Relaxed structures from a DFT study of the bcc Mo(110) / Si-terminated fluorite NiSi2(111) junction

They can include metastable forms and reference structures, such as a clean host or a free molecule. Learned potentials proposed many of the starting structures, and made any amorphous part.

The stack (Mo75Ni32Si64), relaxed in r2SCAN under constraints:
171
Lattice="10.2035 0 0 1.5606 10.0829 0 0 0 36" pbc="T T F"
Mo 3.793 0.336 6.5
Mo 1.176 1.008 6.5
Mo 8.763 1.68 6.5
Mo 6.146 2.353 6.5
Mo 3.529 3.025 6.5
Mo 0.912 3.697 6.5
Mo 8.499 4.369 6.5
Mo 5.882 5.041 6.5
Mo 3.265 5.714 6.5
Mo 10.852 6.386 6.5
Mo 8.235 7.058 6.5
Mo 5.618 7.73 6.5
Mo 3.001 8.402 6.5
Mo 10.588 9.075 6.5
Mo 7.971 9.747 6.5
Mo 0 0 8.749
Mo 7.587 0.672 8.749
Mo 4.97 1.344 8.749
Mo 2.353 2.017 8.749
Mo 9.939 2.689 8.749
Mo 7.323 3.361 8.749
Mo 4.706 4.033 8.749
Mo 2.089 4.705 8.749
Mo 9.675 5.378 8.749
Mo 7.058 6.05 8.749
Mo 4.442 6.722 8.749
Mo 1.825 7.394 8.749
Mo 9.411 8.066 8.749
Mo 6.794 8.739 8.749
Mo 4.177 9.411 8.749
Mo 3.782 0.352 10.993
Mo 1.162 1.025 11.023
Mo 8.768 1.684 11.019
Mo 6.152 2.355 11.007
Mo 3.523 3.023 11.004
Mo 0.908 3.694 11.019
Mo 8.511 4.355 11.001
Mo 5.888 5.02 10.982
Mo 3.256 5.708 10.986
Mo 10.85 6.38 11.006
Mo 8.255 7.047 10.981
Mo 5.617 7.73 10.97
Mo 2.987 8.417 10.994
Mo 10.592 9.079 11.005
Mo 7.977 9.755 10.985
Mo 4.44 6.723 13.133
Mo 6.793 8.74 13.132
Mo 7.59 0.661 13.245
Mo 4.959 1.356 13.243
Mo 4.711 4.024 13.24
Mo 2.099 4.701 13.243
Mo 7.082 6.018 13.198
Mo 1.817 7.409 13.244
Mo 9.417 8.059 13.239
Mo 4.157 9.438 13.214
Mo 10.197 0.003 13.293
Mo 2.349 2.022 13.292
Mo 9.932 2.699 13.333
Mo 7.334 3.352 13.312
Mo 9.683 5.368 13.314
Mo 5.619 7.732 15.221
Mo 3.312 5.789 15.347
Mo 7.889 9.711 15.347
Mo 3.824 0.348 15.432
Mo 5.946 5.119 15.376
Mo 8.152 7.008 15.374
Mo 2.985 8.372 15.435
Mo 8.749 1.644 15.501
Mo 6.233 2.409 15.488
Mo 0.952 3.705 15.501
Mo 10.783 6.309 15.487
Mo 3.605 3.097 15.561
Mo 10.505 9.012 15.562
Mo 1.194 0.987 15.672
Mo 8.523 4.342 16.313
Si 7.216 0.251 17.498
Si 10.074 2.529 17.478
Si 2.562 5.006 17.497
Si 3.286 1.445 17.603
Si 6.158 3.928 17.578
Si 9.291 6.614 17.578
Si 5.558 7.795 17.615
Si 1.98 9.072 17.604
Ni 7.778 2.338 18.21
Ni 10.616 4.769 18.207
Ni 7.046 6.062 18.165
Ni 3.381 7.255 18.26
Ni 6.427 9.865 18.261
Ni 4.055 3.486 18.43
Ni 10.048 8.626 18.43
Ni 1.195 0.984 18.499
Si 5.578 1.833 19.031
Si 8.472 4.399 19.009
Si 4.851 5.625 18.992
Si 1.246 6.867 19.03
Si 7.813 8.165 18.992
Si 4.209 9.37 19.049
Si 9.198 0.629 19.102
Si 1.883 3.104 19.102
Si 7.057 6.058 20.51
Si 7.758 2.277 20.559
Si 10.686 4.785 20.558
Si 3.431 7.281 20.575
Si 6.401 9.826 20.576
Si 1.192 0.997 20.729
Si 4.123 3.513 20.669
Si 10.02 8.568 20.669
Ni 8.5 4.372 21.34
Ni 9.179 0.598 21.419
Ni 5.594 1.829 21.387
Ni 1.924 3.125 21.418
Ni 4.904 5.622 21.357
Ni 1.254 6.855 21.386
Ni 7.815 8.118 21.358
Ni 4.218 9.368 21.385
Si 7.006 0.133 22.146
Si 3.395 1.409 22.129
Si 9.941 2.692 22.145
Si 6.333 3.935 22.133
Si 2.715 5.2 22.146
Si 9.263 6.447 22.133
Si 5.648 7.699 22.143
Si 2.007 8.965 22.129
Si 9.222 0.565 23.709
Si 5.59 1.825 23.709
Si 1.959 3.086 23.709
Si 8.531 4.346 23.709
Si 4.9 5.606 23.709
Si 1.269 6.867 23.709
Si 7.841 8.127 23.709
Si 4.21 9.387 23.709
Ni 7.036 0.139 24.467
Ni 3.405 1.4 24.467
Ni 9.977 2.66 24.467
Ni 6.346 3.92 24.467
Ni 2.714 5.181 24.467
Ni 9.287 6.441 24.467
Ni 5.655 7.701 24.467
Ni 2.024 8.962 24.467
Si 1.219 0.974 25.224
Si 7.791 2.234 25.224
Si 4.16 3.495 25.224
Si 10.732 4.755 25.224
Si 7.101 6.015 25.224
Si 3.469 7.276 25.224
Si 10.042 8.536 25.224
Si 6.41 9.796 25.224
Si 7.042 0.132 26.795
Si 3.411 1.392 26.795
Si 9.983 2.653 26.795
Si 6.352 3.913 26.795
Si 2.721 5.173 26.795
Si 9.293 6.434 26.795
Si 5.662 7.694 26.795
Si 2.03 8.954 26.795
Ni 1.225 0.966 27.552
Ni 7.797 2.227 27.552
Ni 4.166 3.487 27.552
Ni 10.738 4.748 27.552
Ni 7.107 6.008 27.552
Ni 3.476 7.268 27.552
Ni 10.048 8.529 27.552
Ni 6.417 9.789 27.552
Si 9.242 0.541 28.309
Si 5.611 1.801 28.309
Si 1.98 3.062 28.309
Si 8.552 4.322 28.309
Si 4.921 5.582 28.309
Si 1.29 6.843 28.309
Si 7.862 8.103 28.309
Si 4.231 9.363 28.309

The stack (Mo75Ni32Si64), relaxed in r2SCAN under constraints:
171
Lattice="10.2035 0 0 1.5606 10.0829 0 0 0 36" pbc="T T F"
Mo 3.793 0.336 6.5
Mo 1.176 1.008 6.5
Mo 8.763 1.68 6.5
Mo 6.146 2.353 6.5
Mo 3.529 3.025 6.5
Mo 0.912 3.697 6.5
Mo 8.499 4.369 6.5
Mo 5.882 5.041 6.5
Mo 3.265 5.714 6.5
Mo 10.852 6.386 6.5
Mo 8.235 7.058 6.5
Mo 5.618 7.73 6.5
Mo 3.001 8.402 6.5
Mo 10.588 9.075 6.5
Mo 7.971 9.747 6.5
Mo 0 0 8.749
Mo 7.587 0.672 8.749
Mo 4.97 1.344 8.749
Mo 2.353 2.017 8.749
Mo 9.939 2.689 8.749
Mo 7.323 3.361 8.749
Mo 4.706 4.033 8.749
Mo 2.089 4.705 8.749
Mo 9.675 5.378 8.749
Mo 7.058 6.05 8.749
Mo 4.442 6.722 8.749
Mo 1.825 7.394 8.749
Mo 9.411 8.066 8.749
Mo 6.794 8.739 8.749
Mo 4.177 9.411 8.749
Mo 3.777 0.354 10.982
Mo 1.169 1.021 11.009
Mo 8.767 1.687 11.005
Mo 6.143 2.36 10.993
Mo 3.518 3.035 11.009
Mo 0.906 3.705 11.026
Mo 8.505 4.365 11.017
Mo 5.884 5.028 10.997
Mo 3.257 5.711 11.007
Mo 10.855 6.38 11.016
Mo 8.255 7.034 10.994
Mo 5.616 7.724 10.974
Mo 2.994 8.407 10.993
Mo 10.601 9.07 10.998
Mo 7.977 9.747 10.973
Mo 6.789 8.743 13.111
Mo 7.584 0.662 13.188
Mo 4.958 1.367 13.197
Mo 7.069 6.036 13.249
Mo 4.45 6.722 13.188
Mo 9.421 8.051 13.25
Mo 4.159 9.429 13.198
Mo 10.197 0 13.268
Mo 2.334 2.034 13.281
Mo 9.937 2.679 13.293
Mo 7.33 3.364 13.278
Mo 4.704 4.036 13.268
Mo 2.096 4.704 13.294
Mo 9.689 5.362 13.337
Mo 1.821 7.388 13.278
Mo 5.652 7.813 15.288
Mo 7.884 9.724 15.287
Mo 3.782 0.349 15.365
Mo 8.684 1.634 15.449
Mo 6.17 2.354 15.425
Mo 3.323 5.782 15.449
Mo 8.224 7.069 15.433
Mo 2.997 8.379 15.426
Mo 0.933 3.672 15.542
Mo 5.935 5.119 15.482
Mo 10.501 9.032 15.481
Mo 1.151 0.96 15.619
Mo 3.578 3.041 15.62
Mo 8.492 4.382 15.584
Mo 10.842 6.397 15.588
Si 9.91 2.312 17.492
Si 2.462 4.673 17.492
Si 3.126 1.109 17.596
Si 6.028 3.558 17.591
Si 9.088 6.052 17.603
Si 5.336 7.156 17.559
Si 1.821 8.697 17.59
Si 8.57 9.931 17.562
Ni 6.23 9.389 18.098
Ni 7.617 1.92 18.26
Ni 10.512 4.396 18.292
Ni 6.888 5.605 18.285
Ni 3.196 6.878 18.259
Ni 9.87 8.159 18.281
Ni 1.03 0.639 18.458
Ni 3.91 3.108 18.459
Si 9.04 0.209 19.043
Si 5.401 1.399 18.995
Si 8.333 3.954 19.039
Si 4.669 5.209 19.046
Si 1.077 6.481 19.038
Si 7.643 7.742 18.958
Si 4.05 8.988 18.995
Si 1.741 2.723 19.128
Si 6.223 9.403 20.49
Si 7.594 1.873 20.579
Si 10.522 4.389 20.606
Si 6.897 5.636 20.582
Si 3.253 6.898 20.578
Si 9.844 8.162 20.58
Si 1.03 0.608 20.694
Si 3.946 3.108 20.695
Ni 7.658 7.73 21.334
Ni 9.018 0.168 21.378
Ni 5.416 1.399 21.36
Ni 1.749 2.72 21.437
Ni 8.341 3.963 21.385
Ni 4.719 5.229 21.379
Ni 1.072 6.478 21.384
Ni 4.054 8.976 21.36
Si 3.224 0.999 22.129
Si 9.77 2.268 22.145
Si 6.156 3.521 22.125
Si 2.528 4.807 22.146
Si 9.092 6.056 22.137
Si 5.487 7.307 22.137
Si 1.843 8.569 22.125
Si 8.407 9.811 22.137
Si 9.046 0.166 23.708
Si 5.414 1.426 23.708
Si 1.783 2.687 23.708
Si 8.355 3.947 23.708
Si 4.724 5.207 23.708
Si 1.093 6.468 23.708
Si 7.665 7.728 23.708
Si 4.034 8.988 23.708
Ni 3.228 1.001 24.465
Ni 9.801 2.261 24.465
Ni 6.17 3.521 24.465
Ni 2.538 4.782 24.465
Ni 9.111 6.042 24.465
Ni 5.479 7.302 24.465
Ni 1.848 8.563 24.465
Ni 8.42 9.823 24.465
Si 1.043 0.575 25.222
Si 7.615 1.835 25.222
Si 3.984 3.096 25.222
Si 10.556 4.356 25.222
Si 6.925 5.616 25.222
Si 3.293 6.877 25.222
Si 9.866 8.137 25.222
Si 6.234 9.397 25.222
Si 3.235 0.993 26.793
Si 9.807 2.254 26.793
Si 6.176 3.514 26.793
Si 2.545 4.774 26.793
Si 9.117 6.035 26.793
Si 5.486 7.295 26.793
Si 1.854 8.555 26.793
Si 8.427 9.816 26.793
Ni 1.049 0.568 27.55
Ni 7.621 1.828 27.55
Ni 3.99 3.088 27.55
Ni 10.562 4.349 27.55
Ni 6.931 5.609 27.55
Ni 3.3 6.869 27.55
Ni 9.872 8.13 27.55
Ni 6.241 9.39 27.55
Si 9.066 0.142 28.307
Si 5.435 1.402 28.307
Si 1.804 2.663 28.307
Si 8.376 3.923 28.307
Si 4.745 5.183 28.307
Si 1.114 6.444 28.307
Si 7.686 7.704 28.307
Si 4.055 8.964 28.307

The stack (Mo75Ni32Si64), relaxed in r2SCAN under constraints:
171
Lattice="10.2035 0 0 1.5606 10.0829 0 0 0 36" pbc="T T F"
Mo 3.793 0.336 6.5
Mo 1.176 1.008 6.5
Mo 8.763 1.68 6.5
Mo 6.146 2.353 6.5
Mo 3.529 3.025 6.5
Mo 0.912 3.697 6.5
Mo 8.499 4.369 6.5
Mo 5.882 5.041 6.5
Mo 3.265 5.714 6.5
Mo 10.852 6.386 6.5
Mo 8.235 7.058 6.5
Mo 5.618 7.73 6.5
Mo 3.001 8.402 6.5
Mo 10.588 9.075 6.5
Mo 7.971 9.747 6.5
Mo 0 0 8.749
Mo 7.587 0.672 8.749
Mo 4.97 1.344 8.749
Mo 2.353 2.017 8.749
Mo 9.939 2.689 8.749
Mo 7.323 3.361 8.749
Mo 4.706 4.033 8.749
Mo 2.089 4.705 8.749
Mo 9.675 5.378 8.749
Mo 7.058 6.05 8.749
Mo 4.442 6.722 8.749
Mo 1.825 7.394 8.749
Mo 9.411 8.066 8.749
Mo 6.794 8.739 8.749
Mo 4.177 9.411 8.749
Mo 3.815 0.319 10.992
Mo 1.178 1.006 10.967
Mo 8.751 1.694 10.989
Mo 6.151 2.357 11.003
Mo 3.536 3.028 10.985
Mo 0.901 3.711 10.988
Mo 8.488 4.384 11.013
Mo 5.883 5.049 11.019
Mo 3.268 5.713 11.003
Mo 10.847 6.383 11.003
Mo 8.227 7.059 11.02
Mo 5.627 7.72 11.018
Mo 3.013 8.379 10.992
Mo 10.583 9.068 10.986
Mo 7.971 9.744 11.003
Mo 0.003 0.001 13.135
Mo 2.351 2.013 13.132
Mo 7.577 0.679 13.236
Mo 4.974 1.335 13.248
Mo 9.92 2.715 13.195
Mo 4.704 4.02 13.237
Mo 2.086 4.718 13.234
Mo 1.831 7.387 13.249
Mo 9.424 8.065 13.24
Mo 4.194 9.388 13.232
Mo 7.311 3.368 13.283
Mo 9.666 5.387 13.284
Mo 7.064 6.041 13.316
Mo 4.455 6.712 13.317
Mo 6.804 8.727 13.32
Mo 1.166 1.023 15.24
Mo 3.439 2.981 15.344
Mo 10.643 9.158 15.348
Mo 3.729 0.309 15.431
Mo 8.76 1.668 15.406
Mo 0.925 3.699 15.403
Mo 3.037 8.462 15.429
Mo 6.079 2.309 15.545
Mo 5.85 4.997 15.508
Mo 3.291 5.723 15.495
Mo 8.282 7.08 15.51
Mo 7.959 9.724 15.502
Mo 10.903 6.442 15.553
Mo 5.607 7.746 15.639
Mo 8.523 4.337 15.662
Si 4.391 3.518 17.494
Si 7.19 5.884 17.486
Si 9.953 8.279 17.491
Si 1.231 0.917 17.635
Si 7.793 2.277 17.597
Si 10.657 4.73 17.597
Si 3.427 7.199 17.599
Si 6.455 9.787 17.602
Ni 9.215 0.449 18.224
Ni 2.04 3.042 18.225
Ni 4.256 9.295 18.221
Ni 4.959 5.581 18.256
Ni 7.826 8.038 18.257
Ni 5.663 1.781 18.396
Ni 1.263 6.757 18.404
Ni 8.557 4.282 18.478
Si 7.083 0.054 19.024
Si 3.439 1.343 18.983
Si 10.027 2.566 19.019
Si 2.757 5.09 19.024
Si 5.679 7.639 19.021
Si 2.036 8.888 18.984
Si 6.375 3.88 19.098
Si 9.286 6.376 19.102
Si 4.249 9.313 20.544
Si 9.256 0.472 20.553
Si 5.643 1.754 20.646
Si 2.018 3.012 20.553
Si 4.941 5.542 20.583
Si 7.871 8.053 20.583
Si 8.573 4.271 20.71
Si 1.303 6.78 20.652
Ni 3.439 1.309 21.35
Ni 7.079 0.048 21.382
Ni 10.04 2.556 21.369
Ni 6.363 3.859 21.415
Ni 2.769 5.097 21.382
Ni 9.314 6.389 21.419
Ni 5.686 7.636 21.368
Ni 2.079 8.89 21.35
Si 1.269 0.885 22.135
Si 7.834 2.152 22.125
Si 4.188 3.404 22.14
Si 10.777 4.674 22.126
Si 7.127 5.953 22.147
Si 3.509 7.203 22.132
Si 10.096 8.469 22.14
Si 6.446 9.72 22.132
Si 7.089 0.056 23.707
Si 3.458 1.316 23.707
Si 10.03 2.577 23.707
Si 6.399 3.837 23.707
Si 2.767 5.097 23.707
Si 9.34 6.358 23.707
Si 5.708 7.618 23.707
Si 2.077 8.878 23.707
Ni 1.272 0.891 24.464
Ni 7.844 2.151 24.464
Ni 4.213 3.411 24.464
Ni 10.785 4.672 24.464
Ni 7.154 5.932 24.464
Ni 3.522 7.192 24.464
Ni 10.095 8.453 24.464
Ni 6.463 9.713 24.464
Si 9.289 0.465 25.221
Si 5.658 1.725 25.221
Si 2.027 2.986 25.221
Si 8.599 4.246 25.221
Si 4.968 5.506 25.221
Si 1.336 6.767 25.221
Si 7.909 8.027 25.221
Si 4.277 9.287 25.221
Si 1.278 0.883 26.792
Si 7.85 2.144 26.792
Si 4.219 3.404 26.792
Si 10.791 4.664 26.792
Si 7.16 5.925 26.792
Si 3.529 7.185 26.792
Si 10.101 8.445 26.792
Si 6.47 9.706 26.792
Ni 9.295 0.458 27.549
Ni 5.664 1.718 27.549
Ni 2.033 2.978 27.549
Ni 8.605 4.239 27.549
Ni 4.974 5.499 27.549
Ni 1.343 6.759 27.549
Ni 7.915 8.02 27.549
Ni 4.284 9.28 27.549
Si 7.109 0.032 28.307
Si 3.478 1.292 28.307
Si 10.05 2.553 28.307
Si 6.419 3.813 28.307
Si 2.788 5.073 28.307
Si 9.36 6.334 28.307
Si 5.729 7.594 28.307
Si 2.098 8.854 28.307

The stack (Mo75Ni33Si66), relaxed in r2SCAN under constraints:
174
Lattice="10.2035 0 0 1.5606 10.0829 0 0 0 36" pbc="T T F"
Mo 3.793 0.336 6.5
Mo 1.176 1.008 6.5
Mo 8.763 1.68 6.5
Mo 6.146 2.353 6.5
Mo 3.529 3.025 6.5
Mo 0.912 3.697 6.5
Mo 8.499 4.369 6.5
Mo 5.882 5.041 6.5
Mo 3.265 5.714 6.5
Mo 10.852 6.386 6.5
Mo 8.235 7.058 6.5
Mo 5.618 7.73 6.5
Mo 3.001 8.402 6.5
Mo 10.588 9.075 6.5
Mo 7.971 9.747 6.5
Mo 0 0 8.749
Mo 7.587 0.672 8.749
Mo 4.97 1.344 8.749
Mo 2.353 2.017 8.749
Mo 9.939 2.689 8.749
Mo 7.323 3.361 8.749
Mo 4.706 4.033 8.749
Mo 2.089 4.705 8.749
Mo 9.675 5.378 8.749
Mo 7.058 6.05 8.749
Mo 4.442 6.722 8.749
Mo 1.825 7.394 8.749
Mo 9.411 8.066 8.749
Mo 6.794 8.739 8.749
Mo 4.177 9.411 8.749
Mo 3.805 0.323 11.017
Mo 1.194 0.989 10.996
Mo 8.757 1.675 10.976
Mo 6.138 2.361 10.998
Mo 3.54 3.018 10.994
Mo 0.91 3.704 10.972
Mo 8.483 4.39 10.994
Mo 5.879 5.052 11.024
Mo 3.277 5.717 10.989
Mo 10.845 6.399 10.991
Mo 8.222 7.066 11.019
Mo 5.618 7.731 11.037
Mo 3.014 8.394 11.016
Mo 10.59 9.068 10.995
Mo 7.962 9.74 11.002
Mo 9.928 2.702 13.126
Mo 7.573 0.664 13.191
Mo 4.941 1.316 13.246
Mo 2.358 1.998 13.219
Mo 7.291 3.369 13.234
Mo 2.104 4.721 13.157
Mo 9.648 5.426 13.236
Mo 1.861 7.407 13.224
Mo 1.585 10.081 13.227
Mo 4.697 4.033 13.273
Mo 7.046 6.06 13.335
Mo 4.463 6.716 13.312
Mo 9.405 8.074 13.267
Mo 6.796 8.717 13.314
Mo 4.188 9.397 13.344
Mo 0.89 3.733 15.209
Mo 8.8 1.682 15.316
Mo 6.071 2.317 15.445
Mo 8.461 4.368 15.443
Mo 10.906 6.429 15.392
Mo 1.168 1.038 15.453
Mo 3.497 3 15.465
Mo 3.234 5.716 15.46
Mo 10.661 9.042 15.457
Mo 7.984 9.772 15.456
Mo 3.76 0.348 15.559
Mo 5.623 7.719 15.595
Mo 3.034 8.446 15.608
Mo 5.849 5.014 15.73
Mo 8.274 7.059 15.726
Si 10.146 2.765 17.201
Si 8.131 0.333 17.288
Si 7.614 2.699 17.291
Si 2.063 4.27 17.273
Ni 10.024 5.248 17.388
Si 4.26 6.477 17.606
Si 7.037 8.808 17.577
Si 1.807 0.126 17.735
Si 4.847 2.837 17.685
Si 7.576 5.381 17.71
Si 10.541 7.644 17.667
Ni 6.208 0.958 18.411
Ni 4.877 8.558 18.412
Ni 2.669 2.276 18.467
Ni 1.972 6.108 18.543
Ni 11.409 9.649 18.62
Ni 5.516 4.836 18.696
Ni 8.45 7.287 18.675
Ni 8.926 3.631 18.877
Si 4.053 0.565 19.182
Si 0.411 1.727 19.302
Si 2.731 8.104 19.273
Si 3.363 4.378 19.367
Si 6.267 6.911 19.36
Si 9.201 9.319 19.401
Si 6.819 3.104 19.505
Si 9.919 5.613 19.544
Si 6.213 0.974 20.798
Si 2.596 2.259 20.778
Si 4.852 8.568 20.788
Si 1.918 6.052 20.855
Si 8.468 7.277 20.948
Si 11.41 9.776 20.881
Si 5.515 4.807 20.969
Si 9.149 3.532 21.058
Ni 4.037 0.57 21.593
Ni 0.422 1.805 21.656
Ni 3.316 4.34 21.68
Ni 6.274 6.894 21.701
Ni 2.691 8.13 21.661
Ni 9.218 9.401 21.69
Ni 6.93 3.062 21.763
Ni 9.956 5.643 21.784
Si 1.872 0.14 22.427
Si 8.426 1.392 22.448
Si 4.747 2.643 22.447
Si 7.025 8.982 22.446
Si 1.167 3.901 22.455
Si 7.719 5.191 22.457
Si 4.094 6.445 22.451
Si 10.704 7.737 22.453
Si 4.046 0.56 24.021
Si 0.414 1.821 24.021
Si 6.987 3.081 24.021
Si 3.355 4.341 24.021
Si 9.928 5.602 24.021
Si 6.296 6.862 24.021
Si 2.665 8.123 24.021
Si 9.237 9.383 24.021
Ni 1.86 0.135 24.778
Ni 8.432 1.395 24.778
Ni 4.801 2.655 24.778
Ni 1.169 3.916 24.778
Ni 7.742 5.176 24.778
Ni 4.11 6.436 24.778
Ni 10.683 7.697 24.778
Ni 7.051 8.957 24.778
Si 6.246 0.969 25.535
Si 2.615 2.23 25.535
Si 9.187 3.49 25.535
Si 5.556 4.75 25.535
Si 1.924 6.011 25.535
Si 8.497 7.271 25.535
Si 4.865 8.532 25.535
Si 11.438 9.792 25.535
Si 1.866 0.127 27.106
Si 8.438 1.388 27.106
Si 4.807 2.648 27.106
Si 1.176 3.908 27.106
Si 7.748 5.169 27.106
Si 4.117 6.429 27.106
Si 10.689 7.69 27.106
Si 7.058 8.95 27.106
Ni 6.252 0.962 27.863
Ni 2.621 2.222 27.863
Ni 9.193 3.483 27.863
Ni 5.562 4.743 27.863
Ni 1.931 6.003 27.863
Ni 8.503 7.264 27.863
Ni 4.872 8.524 27.863
Ni 11.444 9.785 27.863
Si 4.066 0.536 28.62
Si 0.435 1.797 28.62
Si 7.007 3.057 28.62
Si 3.376 4.317 28.62
Si 9.948 5.578 28.62
Si 6.317 6.838 28.62
Si 2.686 8.098 28.62
Si 9.258 9.359 28.62

The stack (Mo75Ni32Si64), relaxed in r2SCAN under constraints:
171
Lattice="10.2035 0 0 1.5606 10.0829 0 0 0 36" pbc="T T F"
Mo 3.793 0.336 6.5
Mo 1.176 1.008 6.5
Mo 8.763 1.68 6.5
Mo 6.146 2.353 6.5
Mo 3.529 3.025 6.5
Mo 0.912 3.697 6.5
Mo 8.499 4.369 6.5
Mo 5.882 5.041 6.5
Mo 3.265 5.714 6.5
Mo 10.852 6.386 6.5
Mo 8.235 7.058 6.5
Mo 5.618 7.73 6.5
Mo 3.001 8.402 6.5
Mo 10.588 9.075 6.5
Mo 7.971 9.747 6.5
Mo 0 0 8.749
Mo 7.587 0.672 8.749
Mo 4.97 1.344 8.749
Mo 2.353 2.017 8.749
Mo 9.939 2.689 8.749
Mo 7.323 3.361 8.749
Mo 4.706 4.033 8.749
Mo 2.089 4.705 8.749
Mo 9.675 5.378 8.749
Mo 7.058 6.05 8.749
Mo 4.442 6.722 8.749
Mo 1.825 7.394 8.749
Mo 9.411 8.066 8.749
Mo 6.794 8.739 8.749
Mo 4.177 9.411 8.749
Mo 3.793 0.327 10.984
Mo 1.176 1.006 11.007
Mo 8.782 1.662 10.998
Mo 6.151 2.347 10.977
Mo 3.518 3.035 10.982
Mo 0.909 3.706 10.999
Mo 8.51 4.368 10.983
Mo 5.873 5.056 10.982
Mo 3.254 5.728 11.012
Mo 10.851 6.397 11.019
Mo 8.239 7.058 11.007
Mo 5.61 7.736 10.999
Mo 2.991 8.405 11.02
Mo 10.594 9.068 11.026
Mo 7.986 9.725 10.998
Mo 7.316 3.353 13.15
Mo 4.978 1.348 13.151
Mo 2.323 2.006 13.199
Mo 4.693 4.052 13.183
Mo 7.077 6.077 13.199
Mo 7.603 0.652 13.258
Mo 9.938 2.681 13.261
Mo 2.076 4.722 13.271
Mo 9.674 5.372 13.251
Mo 4.427 6.738 13.273
Mo 1.83 7.386 13.317
Mo 9.427 8.054 13.326
Mo 6.803 8.739 13.261
Mo 4.181 9.411 13.251
Mo 1.572 10.066 13.327
Mo 6.145 2.352 15.331
Mo 3.505 2.982 15.299
Mo 5.929 5.06 15.301
Mo 3.832 0.402 15.355
Mo 8.427 4.337 15.355
Mo 1.158 1.008 15.545
Mo 8.71 1.67 15.459
Mo 0.865 3.65 15.54
Mo 10.833 6.347 15.537
Mo 8.241 7.078 15.543
Mo 5.671 7.769 15.541
Mo 3.043 8.414 15.54
Mo 7.991 9.798 15.46
Mo 3.286 5.689 15.633
Mo 10.572 9.096 15.613
Ni 4.891 3.811 17.227
Si 9.444 4.776 17.518
Si 2.042 7.136 17.526
Si 4.806 9.538 17.518
Si 9.787 0.841 17.631
Si 2.592 3.468 17.567
Si 5.576 6.03 17.568
Si 8.627 8.597 17.631
Si 6.479 1.951 17.695
Ni 4.098 1.643 18.284
Ni 7.155 4.262 18.281
Ni 10.024 6.838 18.307
Ni 2.676 9.285 18.306
Ni 0.502 2.972 18.373
Ni 6.386 8.014 18.382
Ni 3.437 5.504 18.485
Si 5.652 0.043 19.021
Si 1.953 1.282 19.047
Si 8.491 2.477 19.019
Si 7.839 6.325 19.049
Si 1.243 5.095 19.104
Si 4.175 7.609 19.107
Si 10.696 8.94 19.055
Si 4.904 3.791 19.329
Si 7.776 0.449 20.503
Si 4.132 1.676 20.613
Si 7.119 4.238 20.611
Si 10.023 6.76 20.629
Si 2.755 9.275 20.629
Si 0.522 2.962 20.653
Si 3.457 5.487 20.741
Si 6.401 8 20.659
Ni 5.617 0.024 21.388
Ni 1.97 1.275 21.425
Ni 8.525 2.517 21.387
Ni 1.25 5.065 21.438
Ni 7.847 6.311 21.426
Ni 4.21 7.602 21.44
Ni 10.768 8.859 21.415
Ni 4.918 3.781 21.51
Si 9.976 0.854 22.18
Si 6.367 2.091 22.198
Si 2.699 3.369 22.186
Si 9.282 4.622 22.177
Si 5.665 5.91 22.187
Si 2.011 7.171 22.178
Si 8.597 8.417 22.181
Si 4.98 9.68 22.177
Si 5.603 0.013 23.756
Si 1.972 1.273 23.756
Si 8.544 2.534 23.756
Si 4.913 3.794 23.756
Si 1.282 5.054 23.756
Si 7.854 6.315 23.756
Si 4.223 7.575 23.756
Si 10.795 8.835 23.756
Ni 9.989 0.847 24.513
Ni 6.358 2.108 24.513
Ni 2.727 3.368 24.513
Ni 9.299 4.629 24.513
Ni 5.668 5.889 24.513
Ni 2.037 7.149 24.513
Ni 8.609 8.41 24.513
Ni 4.978 9.67 24.513
Si 7.803 0.422 25.27
Si 4.172 1.682 25.27
Si 0.541 2.942 25.27
Si 7.113 4.203 25.27
Si 3.482 5.463 25.27
Si 10.054 6.724 25.27
Si 6.423 7.984 25.27
Si 2.792 9.244 25.27
Si 9.996 0.84 26.841
Si 6.364 2.1 26.841
Si 2.733 3.361 26.841
Si 9.305 4.621 26.841
Si 5.674 5.882 26.841
Si 2.043 7.142 26.841
Si 8.615 8.402 26.841
Si 4.984 9.663 26.841
Ni 7.81 0.414 27.599
Ni 4.178 1.675 27.599
Ni 0.547 2.935 27.599
Ni 7.119 4.195 27.599
Ni 3.488 5.456 27.599
Ni 10.06 6.716 27.599
Ni 6.429 7.977 27.599
Ni 2.798 9.237 27.599
Si 1.992 1.249 28.356
Si 8.565 2.509 28.356
Si 4.933 3.77 28.356
Si 1.302 5.03 28.356
Si 7.875 6.291 28.356
Si 4.243 7.551 28.356
Si 10.816 8.811 28.356
Si 7.184 10.072 28.356
